Relaxed crystal structures

Cu6MnTaS8 (P-4m2), relaxed in r2SCAN:
{"group": "P-4m2", "cell": {"a": 7.7, "c": 5.447}, "sites": [["Cu", "1a", 0, 0, 0], ["Cu", "1b", 0.5, 0.5, 0], ["Cu", "4i", 0.253, 0.253, 0.5], ["Mn", "1c", 0.5, 0.5, 0.5], ["Ta", "1d", 0, 0, 0.5], ["S", "4j", 0.2448, 0, 0.2563], ["S", "4k", 0.27, 0.5, 0.2682]]}

Cu2MnS2 (C2), relaxed in r2SCAN:
{"group": "C2", "cell": {"a": 5.653, "b": 5.588, "c": 10.917, "beta": 92.5}, "sites": [["S", "2a", 0, 0, 0], ["Cu", "4c", -0.1567, 0.3336, 0.0827], ["Cu", "4c", 0.2708, 0.399, 0.1645], ["S", "4c", -0.0403, 0.5698, 0.2509], ["Mn", "4c", -0.2572, 0.2996, 0.3753], ["S", "2b", 0, 0.048, 0.5]]}

Cu2Mn3S4 (Cc), relaxed in r2SCAN:
{"group": "Cc", "cell": {"a": 5.555, "b": 5.556, "c": 22.087, "beta": 90.58}, "sites": [["S", "4a", 0, -0.0303, 0], ["Cu", "4a", -0.3264, 0.1332, 0.0418], ["Cu", "4a", -0.394, -0.2974, 0.083], ["S", "4a", -0.5557, 0.0309, 0.1248], ["Mn", "4a", -0.2826, 0.2581, 0.1872], ["S", "4a", -0.0302, 0.0096, 0.2498], ["Mn", "4a", -0.2785, -0.2397, 0.3124], ["S", "4a", -0.5266, 0.0094, 0.375], ["Mn", "4a", -0.2758, 0.2595, 0.4376]]}

Cu6Mn2S5 (Cc), relaxed in r2SCAN:
{"group": "Cc", "cell": {"a": 5.664, "b": 5.643, "c": 27, "beta": 91.45}, "sites": [["S", "4a", 0, 0.2602, 0], ["Cu", "4a", -0.3161, 0.4292, 0.0338], ["Cu", "4a", -0.3951, -0.0021, 0.068], ["S", "4a", -0.5518, 0.3325, 0.0998], ["Cu", "4a", -0.7185, 0.0078, 0.1341], ["Cu", "4a", -0.2898, -0.0665, 0.1665], ["S", "4a", -0.6092, -0.2373, 0.201], ["Cu", "4a", -0.2717, -0.3975, 0.2328], ["Cu", "4a", -0.1979, 0.0201, 0.2671], ["S", "4a", -0.025, -0.3013, 0.3007], ["Mn", "4a", 0.2101, -0.0273, 0.3504], ["S", "4a", -0.0344, 0.2205, 0.4003], ["Mn", "4a", -0.2787, -0.0305, 0.4503]]}

Cu10Mn3S8 (Cc), relaxed in r2SCAN:
{"group": "Cc", "cell": {"a": 5.687, "b": 5.687, "c": 42.882, "beta": 90.42}, "sites": [["S", "4a", 0, -0.034, 0], ["Cu", "4a", -0.3173, 0.1369, 0.021], ["Cu", "4a", -0.4013, -0.2928, 0.0424], ["S", "4a", -0.5614, 0.0403, 0.0621], ["Cu", "4a", -0.7305, -0.2835, 0.0834], ["Cu", "4a", -0.306, -0.363, 0.1043], ["S", "4a", -0.6308, -0.5314, 0.125], ["Cu", "4a", -0.3015, -0.6965, 0.1454], ["Cu", "4a", -0.2203, -0.2765, 0.167], ["S", "4a", -0.0541, -0.6047, 0.1875], ["Cu", "4a", 0.1154, -0.2787, 0.2082], ["Cu", "4a", -0.3041, -0.2023, 0.229], ["S", "4a", 0.0207, -0.0318, 0.2503], ["Cu", "4a", -0.3115, 0.1294, 0.2701], ["Cu", "4a", -0.3807, -0.2852, 0.2915], ["S", "4a", -0.5504, 0.0334, 0.3125], ["Mn", "4a", -0.2779, 0.2601, 0.3442], ["S", "4a", -0.0266, 0.0118, 0.3753], ["Mn", "4a", -0.277, -0.2358, 0.4062], ["S", "4a", -0.5265, 0.0127, 0.4372], ["Mn", "4a", -0.2763, 0.2621, 0.4683]]}

Cu10Mn2S7 (Cc), relaxed in r2SCAN:
{"group": "Cc", "cell": {"a": 5.69, "b": 5.675, "c": 37.484, "beta": 90.43}, "sites": [["S", "4a", 0, 0.2185, 0], ["Cu", "4a", -0.3175, 0.3885, 0.0241], ["Cu", "4a", -0.4003, -0.0411, 0.0485], ["S", "4a", -0.5613, 0.2916, 0.0713], ["Cu", "4a", -0.7295, -0.0333, 0.0956], ["Cu", "4a", -0.3054, -0.112, 0.1195], ["S", "4a", -0.63, -0.2803, 0.1432], ["Cu", "4a", -0.301, -0.4456, 0.1667], ["Cu", "4a", -0.2197, -0.0251, 0.1914], ["S", "4a", -0.0534, -0.3539, 0.2148], ["Cu", "4a", 0.1162, -0.0276, 0.2385], ["Cu", "4a", -0.3035, 0.0485, 0.2624], ["S", "4a", 0.0217, 0.2181, 0.2867], ["Cu", "4a", -0.3094, 0.3798, 0.3095], ["Cu", "4a", -0.3799, -0.0367, 0.334], ["S", "4a", -0.5482, 0.2835, 0.3579], ["Mn", "4a", -0.2754, 0.5096, 0.3933], ["S", "4a", -0.024, 0.2609, 0.4289], ["Mn", "4a", -0.2745, 0.0117, 0.4646]]}
